Relaxed structures: P63/mmc Tm(10-11) on Pnma Sr2Sn(001)

4 cells of Tm(10-11) on 2 of Sr2Sn(001), with [01-1-1] along [100]; the film is strained by +5.0% and −4.2% in the plane and −0.4% along its normal. The learned potential PET-MAD placed the film on the substrate, for up to three pairs of terminations. DFT then relaxed up to 6 Å on each side of the interface, with the rest of the substrate held and the rest of the film rigid, and the same atoms of each slab alone.

The interface (Sn20Sr40Tm40), relaxed in r2SCAN+rVV10:
100
Lattice="0 8.3881 0 -10.7009 0 0 0 0 50.4" pbc="T T F"
Sr -6.688 3.938 6.61
Sr -1.338 3.938 6.61
Sr -9.37 7.216 7.324
Sr -4.02 7.216 7.324
Sn -9.364 2.15 7.351
Sn -4.013 2.15 7.351
Sr -6.691 1.193 9.024
Sr -1.341 1.193 9.024
Sn -6.693 6.256 9.242
Sn -1.342 6.256 9.242
Sr -9.364 4.05 10.097
Sr -4.014 4.05 10.097
Sr -9.363 8.209 11.463
Sr -4.013 8.209 11.463
Sn -6.688 2.107 12.21
Sn -1.338 2.107 12.21
Sr -6.688 5.503 12.544
Sr -1.338 5.503 12.544
Sr -9.363 2.885 14.03
Sr -4.013 2.885 14.03
Sn -9.363 6.281 14.364
Sn -4.013 6.281 14.364
Sr -6.688 0.179 15.111
Sr -1.338 0.179 15.111
Sr -6.688 4.373 16.501
Sr -1.338 4.373 16.501
Sn -9.363 2.087 17.248
Sn -4.013 2.087 17.248
Sr -9.363 7.079 17.583
Sr -4.013 7.079 17.583
Sr -6.688 1.309 19.069
Sr -1.338 1.309 19.069
Sn -6.688 6.301 19.403
Sn -1.338 6.301 19.403
Sr -9.363 4.015 20.15
Sr -4.013 4.015 20.15
Sr -9.363 8.209 21.54
Sr -4.013 8.209 21.54
Sn -6.688 2.107 22.287
Sn -1.338 2.107 22.287
Sr -6.688 5.503 22.622
Sr -1.338 5.503 22.622
Sr -9.363 2.885 24.108
Sr -4.013 2.885 24.108
Sn -9.363 6.281 24.442
Sn -4.013 6.281 24.442
Sr -6.688 0.179 25.189
Sr -1.338 0.179 25.189
Sr -6.721 4.332 26.516
Sr -1.335 4.315 26.558
Sn -9.397 1.924 27.178
Sn -4.033 1.917 27.188
Sr -9.363 7.087 27.868
Sr -4.035 7.108 27.881
Sr -6.719 1.168 29.229
Sr -1.363 1.175 29.364
Sr -4.105 3.962 29.724
Sr -9.378 3.791 29.837
Sn -1.331 6.072 29.803
Sn -6.78 6.095 30.011
Tm -9.286 6.488 32.157
Tm -1.349 4.263 32.359
Tm -6.618 0.059 32.492
Tm -3.943 2.084 32.609
Tm -7.018 3.658 32.6
Tm -4.497 5.786 32.721
Tm -1.754 7.726 32.662
Tm -9.809 1.531 32.79
Tm -9.602 4.139 34.839
Tm -6.966 6.23 35.027
Tm -4.256 8.255 35.016
Tm -1.597 2.003 35.064
Tm -2.108 5.503 35.327
Tm -10.148 7.598 35.286
Tm -7.467 1.382 35.38
Tm -4.83 3.473 35.392
Tm -9.988 1.818 37.629
Tm -7.313 3.915 37.629
Tm -4.638 6.012 37.629
Tm -1.963 8.109 37.629
Tm -5.161 1.09 38.039
Tm -2.486 3.187 38.039
Tm -10.512 5.284 38.039
Tm -7.837 7.381 38.039
Tm -7.682 1.609 40.466
Tm -5.007 3.706 40.466
Tm -2.332 5.803 40.466
Tm -10.357 7.9 40.466
Tm -2.873 0.907 40.89
Tm -0.198 3.004 40.89
Tm -8.224 5.101 40.89
Tm -5.549 7.198 40.89
Tm -5.391 1.429 43.156
Tm -2.715 3.526 43.156
Tm -0.04 5.624 43.156
Tm -8.066 7.721 43.156
Tm -0.596 0.734 43.514
Tm -8.621 2.831 43.514
Tm -5.946 4.928 43.514
Tm -3.271 7.025 43.514

The strained slab of P63/mmc Tm(10-11) alone (Tm40), relaxed in r2SCAN+rVV10:
40
Lattice="0 8.3881 0 -10.7009 0 0 0 0 25.6" pbc="T T F"
Tm -6.652 0.188 7.428
Tm -3.977 2.285 7.43
Tm -1.301 4.381 7.427
Tm -9.327 6.478 7.427
Tm -9.805 1.473 7.716
Tm -7.13 3.57 7.717
Tm -4.455 5.667 7.716
Tm -1.779 7.764 7.715
Tm -1.627 1.995 9.89
Tm -9.653 4.093 9.89
Tm -6.977 6.19 9.89
Tm -4.302 8.286 9.89
Tm -7.534 1.342 10.344
Tm -4.859 3.44 10.344
Tm -2.183 5.536 10.342
Tm -10.209 7.633 10.343
Tm -10.06 1.848 12.602
Tm -7.385 3.945 12.602
Tm -4.709 6.042 12.602
Tm -2.034 8.139 12.602
Tm -5.233 1.12 13.012
Tm -2.558 3.217 13.012
Tm -10.583 5.314 13.012
Tm -7.908 7.411 13.012
Tm -7.753 1.639 15.439
Tm -5.078 3.736 15.439
Tm -2.403 5.834 15.439
Tm -10.428 7.931 15.439
Tm -2.945 0.937 15.864
Tm -0.269 3.034 15.864
Tm -8.295 5.131 15.864
Tm -5.62 7.228 15.864
Tm -5.462 1.46 18.129
Tm -2.787 3.557 18.129
Tm -0.111 5.654 18.129
Tm -8.137 7.751 18.129
Tm -0.667 0.764 18.487
Tm -8.693 2.861 18.487
Tm -6.017 4.958 18.487
Tm -3.342 7.055 18.487
